Relaxed point defects in Li3Na3BeS4 (P63mc)

Each is one defect in a periodic cell, named by the atoms that it adds and removes. Nearby atoms may have rearranged, and its site needn't be the most stable one. Unless it was free, the lattice is the bulk crystal's, which may come from another functional.

One S vacancy (Be6Li18Na18S23, charge -2), relaxed in r2SCAN:
65
Lattice="8.0767 0 -6.7027 -4.0383 6.9946 -6.7027 4.0383 6.9946 6.7027" pbc="T T T"
Li 5.796 5.939 -9.86
Li 2.26 6.009 -9.867
Li 4.061 9.021 -9.891
S 4.017 4.463 -8.996
S 6.252 8.24 -8.981
S 1.848 8.295 -9.001
Na -0.007 6.632 -7.603
Na 5.728 10.683 -7.622
Na 6.374 3.817 -7.466
Li 6.329 1.058 -6.532
Li -2.235 8.008 -6.506
Li 8.072 11.913 -6.525
Li 3.967 5.25 -6.355
Li 2.439 7.925 -6.409
Li 5.534 7.879 -6.343
S 4.062 2.385 -6.215
S 0.038 9.291 -6.216
S 8.057 9.289 -6.228
S 1.631 5.618 -5.718
S -1.887 5.682 -5.692
S 4.025 9.766 -5.715
S 5.89 12.781 -5.681
S 8.144 2.462 -5.649
Be 8.138 4.658 -5.192
Be -0.101 4.593 -5.079
Be 4.036 11.78 -5.078
Na 5.798 3.397 -4.287
Na 8.047 7.291 -4.298
Na 6.35 10.322 -4.25
Na 2.322 3.336 -4.249
Na 0.006 7.304 -4.214
Na 1.733 10.299 -4.235
Li 4.098 8.546 -3.562
Li 5.597 6.101 -3.461
Li 2.699 6.157 -3.542
S 8.11 4.664 -2.964
S -0.114 4.599 -2.925
S 4.032 11.789 -2.921
S 2.207 1.302 -2.303
S 4.046 4.385 -2.304
S 1.806 8.25 -2.326
S 6.309 8.313 -2.315
S 9.891 8.276 -2.3
S 0.018 11.408 -2.301
Be 4.053 2.335 -1.677
Be -0.002 9.28 -1.682
Be 8.094 9.361 -1.675
Na 6.424 3.742 -0.967
Na 8.064 6.585 -0.959
Na 2.407 10.655 -0.969
Na 5.674 10.69 -0.966
Na 1.634 3.758 -0.936
Na -0.035 6.522 -0.838
Li 4.08 4.902 0.177
Li 2.266 7.977 0.151
Li 5.828 8.052 0.157
S 6.235 5.796 1.027
S 3.994 9.486 1.025
S 1.987 5.705 1.075
Na 2.387 3.271 2.447
Na 8.094 7.463 2.454
Na 1.622 10.264 2.463
Li 2.273 5.952 3.524
Li 5.835 6 3.524
Li 3.994 9.085 3.558

One S vacancy (Be6Li18Na18S23, charge -1, atomic moments summing to 0.3 μB), relaxed in r2SCAN:
65
Lattice="8.0767 0 -6.7027 -4.0383 6.9946 -6.7027 4.0383 6.9946 6.7027" pbc="T T T"
Li 2.252 5.982 -9.877
Li 5.813 5.951 -9.859
Li 4.045 9.037 -9.895
S 4.033 4.454 -9.006
S 1.834 8.284 -9.02
S 6.244 8.263 -8.994
Na -0.004 6.609 -7.617
Na 5.706 10.688 -7.631
Na 6.4 3.792 -7.51
Li 6.317 1.052 -6.535
Li 3.978 5.099 -6.462
Li -2.232 8.012 -6.521
Li 2.32 7.993 -6.488
Li 8.069 11.917 -6.527
Li 5.659 7.956 -6.444
S 4.062 2.389 -6.232
S 0.031 9.299 -6.232
S 8.049 9.288 -6.238
S 8.136 2.497 -5.662
S -1.86 5.69 -5.687
S 1.709 5.666 -5.715
S 4.019 9.677 -5.714
S 5.868 12.749 -5.686
Be -0.058 4.631 -5.07
Be 8.159 4.632 -5.146
Be 4.034 11.726 -5.075
Na 2.343 3.326 -4.257
Na 5.771 3.379 -4.29
Na 8.047 7.316 -4.291
Na 6.368 10.298 -4.257
Na 0.005 7.342 -4.228
Na 1.712 10.299 -4.244
Li 2.543 6.093 -3.379
Li 4.072 8.7 -3.395
Li 5.675 6.056 -3.308
S 8.062 4.684 -2.964
S -0.061 4.63 -2.916
S 4.034 11.727 -2.921
S 2.219 1.292 -2.31
S 4.047 4.399 -2.303
S 1.811 8.261 -2.316
S 6.296 8.296 -2.3
S 9.897 8.292 -2.306
S 0 11.412 -2.305
Be 4.051 2.33 -1.692
Be -0.007 9.294 -1.688
Be 8.092 9.355 -1.686
Na 2.393 10.674 -0.958
Na 1.655 3.738 -0.942
Na 6.41 3.73 -0.947
Na -0.022 6.534 -0.857
Na 8.073 6.596 -0.947
Na 5.68 10.684 -0.949
Li 4.068 4.914 0.177
Li 2.26 7.999 0.166
Li 5.826 8.045 0.175
S 6.248 5.765 1.024
S 4.012 9.527 1.023
S 1.93 5.705 1.055
Na 2.395 3.272 2.437
Na 8.085 7.443 2.437
Na 1.639 10.275 2.446
Li 2.27 5.968 3.521
Li 5.831 5.986 3.522
Li 4.016 9.085 3.547

One S vacancy (Be12Li36Na36S47, charge +2), relaxed in r2SCAN:
131
Lattice="0 0 13.4055 12.115 6.9946 0 0 13.9892 0" pbc="T T T"
Li 4.087 4.898 0.141
Li 10.275 8.001 0.144
Li 2.241 8.086 0.14
Li 8.027 11.885 0.139
Li 1.846 14.997 0.14
Li 9.87 15.078 0.142
Li 5.819 8.023 0.168
Li 0 11.935 0.17
Li 6.297 15.016 0.168
S 4.035 2.335 0.436
S 0.001 9.319 0.438
S 8.081 9.33 0.437
S 6.247 5.711 1.046
S 9.899 5.724 1.048
S 4.028 9.548 1.046
S 2.217 12.72 1.044
S 5.868 12.703 1.044
S 8.086 16.544 1.048
S 0.001 2.622 1.123
S 1.767 5.684 1.125
S 10.347 12.677 1.124
Be -0.001 4.663 1.206
Be 8.076 4.664 1.643
Be 4.037 11.657 1.639
Na 2.417 3.271 2.417
Na 5.708 3.297 2.423
Na 8.077 7.405 2.42
Na -0.001 7.45 2.422
Na 1.666 10.286 2.419
Na 6.406 10.291 2.423
Na 9.698 10.266 2.416
Na 4.041 14.398 2.417
Na 10.448 17.281 2.419
Li 0.001 1.498 3.366
Li 2.742 6.247 3.368
Li 9.371 13.242 3.367
Li 4.061 9.135 3.55
Li 1.843 12.899 3.547
Li 6.209 12.941 3.549
Li 5.906 5.947 3.551
Li 8.054 16.132 3.553
Li 10.271 19.891 3.551
S 8.075 4.664 3.812
S 4.037 11.658 3.808
S 2.184 1.303 4.372
S 4.004 4.454 4.373
S 1.818 8.237 4.372
S 6.269 8.284 4.371
S 9.932 8.296 4.372
S -0.001 11.415 4.37
S 8.111 11.447 4.372
S 10.295 15.231 4.374
S 5.846 15.28 4.371
Be -0.001 9.348 4.985
Be 8.062 9.317 4.985
Be 4.056 16.313 4.985
Na 6.399 3.709 5.809
Na 8.084 6.6 5.807
Na 2.362 10.692 5.806
Na 5.714 10.694 5.794
Na 4.03 13.592 5.802
Na 9.75 17.683 5.81
Na 1.781 3.636 5.911
Na 0 6.723 5.907
Na 10.339 10.627 5.909
Li 4.061 4.979 6.908
Li 2.296 8.031 6.904
Li 5.823 8.026 6.887
Li 10.356 7.983 6.906
Li -0.001 11.932 6.885
Li 8.051 11.961 6.904
Li 1.766 14.981 6.905
Li 6.294 15.02 6.883
Li 9.813 15.02 6.909
S 4.032 2.336 7.129
S 0 9.324 7.13
S 8.084 9.328 7.129
S 0.003 2.572 7.722
S 1.81 5.712 7.722
S 6.258 5.722 7.731
S 4.042 9.555 7.724
S 2.214 12.708 7.727
S 5.857 12.713 7.724
S 10.305 12.702 7.72
S 8.073 16.551 7.729
S 9.902 19.701 7.731
Be 8.076 4.664 8.34
Be 4.038 11.657 8.335
Be 0.001 4.665 8.355
Na -0.001 7.415 9.149
Na 8.082 7.392 9.139
Na 1.674 10.3 9.14
Na 6.399 10.292 9.13
Na 9.745 10.28 9.146
Na 4.043 14.386 9.131
Na 5.717 17.287 9.132
Na 10.443 17.295 9.14
Na 2.38 3.297 9.152
Li 0.004 2.034 10.218
Li 2.276 5.98 10.219
Li 5.83 5.969 10.224
Li 4.044 9.057 10.217
Li 1.785 12.956 10.22
Li 6.29 12.962 10.218
Li 9.84 12.97 10.217
Li 8.073 16.053 10.222
Li 10.333 19.948 10.226
S 0.001 4.663 10.516
S 8.078 4.663 10.491
S 4.039 11.657 10.486
S 4.045 4.44 11.086
S 1.827 8.279 11.086
S 6.258 8.275 11.085
S 9.902 8.266 11.089
S 0 11.43 11.089
S 8.073 11.431 11.084
S 2.218 15.263 11.086
S 5.86 15.27 11.083
S 10.287 15.273 11.087
Be 0 9.349 11.68
Be 8.059 9.315 11.678
Be 4.06 16.311 11.677
Na 1.724 3.664 12.428
Na -0.001 6.654 12.425
Na 10.395 10.656 12.428
Na 8.059 6.577 12.477
Na 2.374 10.717 12.479
Na 5.683 10.681 12.474
Na 4.058 13.57 12.471
Na 6.43 17.677 12.479
Na 9.742 17.712 12.483

One S vacancy (Be12Li36Na36S47), relaxed in r2SCAN:
131
Lattice="0 0 13.4055 12.115 6.9946 0 0 13.9892 0" pbc="T T T"
Li 1.783 1.03 0.174
Li 4.034 4.931 0.176
Li 2.252 8.022 0.176
Li 5.824 8.026 0.167
Li 10.33 8.026 0.175
Li 8.078 11.929 0.174
Li 6.29 15.02 0.167
Li 9.865 15.018 0.175
Li 12.114 18.921 0.165
S 4.038 2.331 0.438
S 0.001 9.325 0.438
S 8.078 9.328 0.438
S 6.256 5.716 1.025
S 4.039 9.555 1.026
S 2.216 12.708 1.024
S 5.858 12.709 1.025
S 8.076 16.549 1.025
S 9.898 19.701 1.025
S -0.001 2.572 1.065
S 1.808 5.704 1.064
S 10.306 12.7 1.063
Be 8.076 4.663 1.632
Be 4.037 11.658 1.632
Be 0 4.66 1.714
Na 2.375 3.284 2.425
Na 5.712 3.297 2.43
Na 0 7.399 2.426
Na 8.075 7.397 2.426
Na 1.671 10.29 2.426
Na 6.403 10.293 2.429
Na 9.739 10.286 2.424
Na 4.039 14.391 2.425
Na 10.444 17.284 2.423
Li -0.001 1.996 3.473
Li 2.307 5.993 3.472
Li 5.826 5.964 3.523
Li 4.04 9.06 3.523
Li 1.787 12.956 3.522
Li 6.285 12.957 3.523
Li 9.807 12.992 3.472
Li 8.075 16.055 3.522
Li 10.326 19.949 3.522
S 8.077 4.662 3.79
S 4.037 11.66 3.79
S 2.211 1.283 4.371
S 4.03 4.437 4.371
S 1.82 8.269 4.37
S 6.258 8.276 4.374
S 9.903 8.279 4.371
S -0.001 11.426 4.373
S 8.083 11.433 4.37
S 5.857 15.269 4.374
S 10.294 15.262 4.371
Be 4.035 2.334 4.983
Be 0 9.321 4.982
Be 8.081 9.329 4.982
Na 1.625 3.728 5.707
Na -0.001 6.544 5.716
Na 10.492 10.723 5.706
Na 6.402 3.696 5.78
Na 8.078 6.595 5.783
Na 2.365 10.693 5.782
Na 5.713 10.691 5.78
Na 4.036 13.589 5.782
Na 9.749 17.686 5.779
Li 1.785 1.048 6.868
Li 4.024 4.925 6.869
Li 2.239 8.018 6.868
Li 5.821 8.025 6.873
Li 10.329 8.044 6.868
Li 8.09 11.92 6.868
Li 6.293 15.019 6.873
Li 9.876 15.013 6.869
Li 12.114 18.926 6.872
S 4.04 2.331 7.135
S 0 9.328 7.135
S 8.075 9.327 7.134
S 0 2.568 7.718
S 1.816 5.712 7.72
S 6.254 5.714 7.726
S 9.896 5.717 7.726
S 4.035 9.555 7.726
S 2.217 12.713 7.727
S 5.86 12.707 7.727
S 10.298 12.707 7.72
S 8.079 16.549 7.726
Be -0.001 4.664 8.325
Be 8.076 4.664 8.332
Be 4.036 11.658 8.333
Na 2.365 3.301 9.123
Na 5.712 3.299 9.131
Na 0 7.39 9.13
Na 8.08 7.401 9.131
Na 1.671 10.288 9.128
Na 6.403 10.294 9.13
Na 9.749 10.295 9.122
Na 4.035 14.394 9.129
Na 10.443 17.283 9.125
Li 0 2.065 10.215
Li 2.251 5.962 10.219
Li 5.822 5.967 10.223
Li 4.039 9.054 10.223
Li 1.783 12.959 10.223
Li 6.292 12.961 10.224
Li 9.863 12.957 10.219
Li 8.076 16.048 10.222
Li 10.331 19.952 10.222
S -0.001 4.663 10.494
S 8.075 4.663 10.491
S 4.038 11.657 10.492
S 2.213 1.283 11.082
S 4.033 4.435 11.082
S 1.82 8.269 11.082
S 6.261 8.278 11.079
S 9.902 8.278 11.082
S -0.001 11.423 11.077
S 8.08 11.431 11.082
S 5.855 15.272 11.078
S 10.295 15.264 11.082
Be 4.033 2.335 11.685
Be 0 9.32 11.685
Be 8.083 9.329 11.685
Na 1.657 3.697 12.492
Na 6.402 3.697 12.484
Na 0.001 6.582 12.494
Na 8.079 6.593 12.483
Na 2.367 10.688 12.479
Na 5.714 10.692 12.484
Na 10.454 10.694 12.493
Na 4.035 13.588 12.481
Na 9.747 17.684 12.476

One S vacancy (Be12Li36Na36S47, charge +1, atomic moments summing to 0.2 μB), relaxed in r2SCAN:
131
Lattice="0 0 13.4055 12.115 6.9946 0 0 13.9892 0" pbc="T T T"
Li 4.063 4.91 0.165
Li 5.82 8.024 0.169
Li 10.295 8.017 0.163
Li 2.242 8.064 0.161
Li -0.001 11.932 0.169
Li 8.05 11.902 0.163
Li 1.821 15.011 0.16
Li 6.293 15.019 0.168
Li 9.871 15.056 0.162
S 4.033 2.337 0.439
S -0.001 9.321 0.439
S 8.082 9.33 0.438
S 6.254 5.716 1.035
S 9.898 5.717 1.035
S 4.037 9.555 1.035
S 2.216 12.712 1.034
S 5.859 12.71 1.033
S 8.076 16.55 1.034
S -0.001 2.6 1.089
S 1.787 5.696 1.089
S 10.328 12.69 1.089
Be -0.001 4.665 1.365
Be 8.076 4.664 1.638
Be 4.037 11.659 1.636
Na 2.375 3.284 2.435
Na 5.705 3.3 2.434
Na 0 7.412 2.439
Na 8.077 7.403 2.424
Na 1.664 10.287 2.428
Na 6.409 10.294 2.43
Na 9.738 10.279 2.434
Na 4.039 14.397 2.422
Na 10.446 17.28 2.427
Li 0 1.745 3.459
Li 5.865 5.956 3.538
Li 2.525 6.12 3.458
Li 4.049 9.097 3.535
Li 1.813 12.928 3.534
Li 6.249 12.951 3.535
Li 9.589 13.115 3.458
Li 8.064 16.093 3.537
Li 10.299 19.921 3.537
S 8.078 4.664 3.799
S 4.036 11.66 3.798
S 2.203 1.284 4.376
S 4.023 4.442 4.375
S 1.822 8.262 4.377
S 6.262 8.28 4.375
S 9.911 8.28 4.376
S 8.088 11.437 4.376
S 5.852 15.273 4.375
S 10.292 15.255 4.376
S 12.113 18.417 4.377
Be -0.001 9.334 4.991
Be 8.071 9.323 4.99
Be 4.043 16.318 4.989
Na 1.677 3.691 5.789
Na 6.4 3.7 5.784
Na 8.081 6.599 5.794
Na 2.359 10.696 5.793
Na 5.713 10.693 5.784
Na 10.44 10.683 5.789
Na 4.031 13.594 5.792
Na 12.113 13.595 5.788
Na 9.752 17.685 5.796
Li 1.78 1.03 6.889
Li 4.04 4.943 6.89
Li 2.254 8.023 6.89
Li 5.817 8.024 6.877
Li 10.338 8.018 6.891
Li -0.001 11.937 6.878
Li 8.079 11.93 6.889
Li 6.297 15.017 6.876
Li 9.852 15.016 6.891
S 4.034 2.335 7.138
S 8.081 9.328 7.14
S 12.114 16.317 7.14
S 1.816 5.708 7.727
S 6.257 5.718 7.73
S 4.036 9.555 7.727
S 12.113 9.559 7.729
S 2.215 12.714 7.731
S 5.861 12.708 7.727
S 10.301 12.705 7.727
S 8.074 16.55 7.73
S 9.901 19.703 7.734
Be 0 4.662 8.342
Be 8.076 4.664 8.337
Be 4.037 11.658 8.334
Na 2.367 3.291 9.134
Na 5.712 3.3 9.133
Na 0.001 7.391 9.135
Na 8.079 7.394 9.135
Na 1.668 10.296 9.137
Na 6.401 10.292 9.135
Na 9.748 10.284 9.135
Na 4.041 14.389 9.13
Na 10.442 17.288 9.138
Li 0.001 2.051 10.218
Li 2.262 5.969 10.215
Li 5.822 5.964 10.224
Li 10.329 5.965 10.226
Li 4.036 9.057 10.222
Li 1.787 12.961 10.223
Li 6.292 12.958 10.221
Li 9.852 12.963 10.215
Li 8.078 16.052 10.225
S 0 4.663 10.509
S 8.074 4.663 10.493
S 4.039 11.657 10.49
S 2.215 1.283 11.086
S 4.034 4.435 11.086
S 1.819 8.273 11.087
S 6.253 8.274 11.081
S 9.901 8.277 11.089
S -0.001 11.435 11.084
S 8.079 11.429 11.085
S 5.861 15.269 11.08
S 10.295 15.266 11.087
Be 0 9.342 11.683
Be 8.065 9.32 11.682
Be 4.049 16.315 11.682
Na 1.696 3.691 12.454
Na 0 6.624 12.452
Na 8.068 6.584 12.479
Na 2.371 10.71 12.483
Na 5.702 10.689 12.483
Na 10.419 10.685 12.454
Na 4.046 13.578 12.477
Na 6.41 17.685 12.486
Na 9.742 17.704 12.483
